Relaxed crystal structures

Ti3InC (Cmcm), no spin, relaxed in r2SCAN:
{"group": "Cmcm", "cell": {"a": 3.147, "b": 11.372, "c": 8.642}, "sites": [["Ti", "4c", 0, 0.025, 0.25], ["Ti", "8f", 0, 0.3806, 0.0345], ["C", "4a", 0, 0, 0], ["In", "4c", 0, 0.7458, 0.25]]}

Ti3Nb2C4 (C2/m), relaxed in r2SCAN:
{"group": "C2/m", "cell": {"a": 9.815, "b": 4.38, "c": 6.977, "beta": 134.88}, "sites": [["Ti", "2b", 0, 0.5, 0], ["Ti", "4i", 0.1147, 0, 0.4301], ["Nb", "4i", 0.3152, 0, 0.2022], ["C", "4i", 0.2021, 0, 0.7972], ["C", "4i", 0.4, 0, 0.6057]]}

Ti3Ta2C4 (C2/m), relaxed in r2SCAN:
{"group": "C2/m", "cell": {"a": 9.805, "b": 4.361, "c": 6.949, "beta": 134.78}, "sites": [["Ti", "2b", 0, 0.5, 0], ["Ti", "4i", 0.115, 0, 0.4297], ["Ta", "4i", 0.3146, 0, 0.2025], ["C", "4i", 0.2022, 0, 0.7986], ["C", "4i", 0.4006, 0, 0.6044]]}
